Relaxed surfaces of MnGeO4 (Pnma)

Miller indices refer to the conventional cell with roughly a = 18.1 Å, b = 2.9 Å, c = 4.5 Å. A slab's termination, or an adsorbate's site, needn't be the most stable one. Unless it was free, the lattice is the bulk crystal's, which may come from another functional.

A (100) slab (8 Ge, 8 Mn and 32 O atoms), relaxed in r2SCAN+rVV10:
48
Lattice="2.8588 0 0 0 8.8838 0 0 0 31.7946" pbc="T T F"
O 2.144 1.474 7.018
O 2.144 5.915 7.018
Ge 0.715 2.012 7.986
Ge 0.715 6.454 7.986
O 2.144 3.121 8.719
O 2.144 7.563 8.719
O 0.715 0.847 9.391
O 0.715 5.289 9.391
Mn 2.144 4.313 10.15
Mn 2.144 8.755 10.15
O 0.715 3.451 11.038
O 0.715 7.893 11.038
O 2.144 0.936 11.736
O 2.144 5.378 11.736
Mn 0.715 0.077 12.624
Mn 0.715 4.519 12.624
O 2.144 3.584 13.417
O 2.144 8.026 13.417
O 0.715 1.399 13.969
O 0.715 5.841 13.969
Ge 2.144 2.284 14.797
Ge 2.144 6.725 14.797
O 0.715 3.148 15.644
O 0.715 7.59 15.644
O 2.144 0.928 16.15
O 2.144 5.37 16.15
Ge 0.715 0.063 16.997
Ge 0.715 4.505 16.997
O 2.144 3.62 17.825
O 2.144 8.062 17.825
O 0.715 1.364 18.378
O 0.715 5.806 18.378
Mn 2.144 2.299 19.17
Mn 2.144 6.741 19.17
O 0.715 3.158 20.058
O 0.715 7.6 20.058
O 2.144 1.231 20.757
O 2.144 5.673 20.757
Mn 0.715 2.094 21.645
Mn 0.715 6.536 21.645
O 2.144 3.07 22.403
O 2.144 7.512 22.403
O 0.715 0.902 23.076
O 0.715 5.344 23.076
Ge 2.144 4.235 23.809
Ge 2.144 8.677 23.809
O 0.715 3.696 24.776
O 0.715 8.138 24.776

A (100) slab (16 Ge, 16 Mn and 64 O atoms), relaxed in r2SCAN+rVV10 with the first 52 atoms held:
96
Lattice="2.8588 0 0 0 8.8838 0 0 0 49.7741" pbc="T T F"
O 0.715 3.218 15.665
O 0.715 7.66 15.665
O 2.144 0.997 16.13
O 2.144 5.439 16.13
Ge 0.715 0.146 16.994
Ge 0.715 4.588 16.994
O 2.144 3.731 17.848
O 2.144 8.173 17.848
O 0.715 1.476 18.342
O 0.715 5.918 18.342
Mn 2.144 2.375 19.165
Mn 2.144 6.817 19.165
O 0.715 3.199 20.099
O 0.715 7.64 20.099
O 2.144 1.243 20.686
O 2.144 5.685 20.686
Mn 0.715 2.066 21.619
Mn 0.715 6.508 21.619
O 2.144 2.966 22.442
O 2.144 7.408 22.442
O 0.715 0.711 22.936
O 0.715 5.153 22.936
Ge 2.144 4.296 23.791
Ge 2.144 8.737 23.791
O 0.715 3.445 24.655
O 0.715 7.887 24.655
O 2.144 1.224 25.12
O 2.144 5.666 25.12
Ge 0.715 2.075 25.983
Ge 0.715 6.516 25.983
O 2.144 2.932 26.838
O 2.144 7.374 26.838
O 0.715 0.745 27.332
O 0.715 5.187 27.332
Mn 2.144 4.287 28.155
Mn 2.144 8.729 28.155
O 0.715 3.464 29.089
O 0.715 7.906 29.089
O 2.144 0.978 29.675
O 2.144 5.42 29.675
Mn 0.715 0.155 30.609
Mn 0.715 4.596 30.609
O 2.144 3.697 31.432
O 2.144 8.139 31.432
O 0.715 1.51 31.926
O 0.715 5.952 31.926
Ge 2.144 2.367 32.781
Ge 2.144 6.809 32.781
O 0.715 3.218 33.644
O 0.715 7.66 33.644
O 2.144 0.997 34.109
O 2.144 5.439 34.109
O 2.144 1.539 7.021
O 2.144 5.981 7.021
Ge 0.715 2.071 7.992
Ge 0.715 6.513 7.992
O 2.144 3.174 8.734
O 2.144 7.616 8.734
O 0.715 0.901 9.391
O 0.715 5.343 9.391
Mn 2.144 4.374 10.158
Mn 2.144 8.816 10.158
O 0.715 3.519 11.053
O 0.715 7.961 11.053
O 2.144 1.011 11.733
O 2.144 5.453 11.733
Mn 0.715 0.161 12.629
Mn 0.715 4.603 12.629
O 2.144 3.679 13.434
O 2.144 8.121 13.434
O 0.715 1.495 13.961
O 0.715 5.937 13.961
Ge 2.144 2.366 14.801
Ge 2.144 6.808 14.801
Ge 0.715 0.145 34.973
Ge 0.715 4.587 34.973
O 2.144 3.716 35.813
O 2.144 8.158 35.813
O 0.715 1.459 36.34
O 0.715 5.901 36.34
Mn 2.144 2.382 37.145
Mn 2.144 6.824 37.145
O 0.715 3.232 38.041
O 0.715 7.674 38.041
O 2.144 1.299 38.721
O 2.144 5.74 38.721
Mn 0.715 2.153 39.617
Mn 0.715 6.595 39.617
O 2.144 3.122 40.383
O 2.144 7.564 40.383
O 0.715 0.953 41.04
O 0.715 5.395 41.04
Ge 2.144 4.293 41.783
Ge 2.144 8.734 41.783
O 0.715 3.76 42.753
O 0.715 8.202 42.753
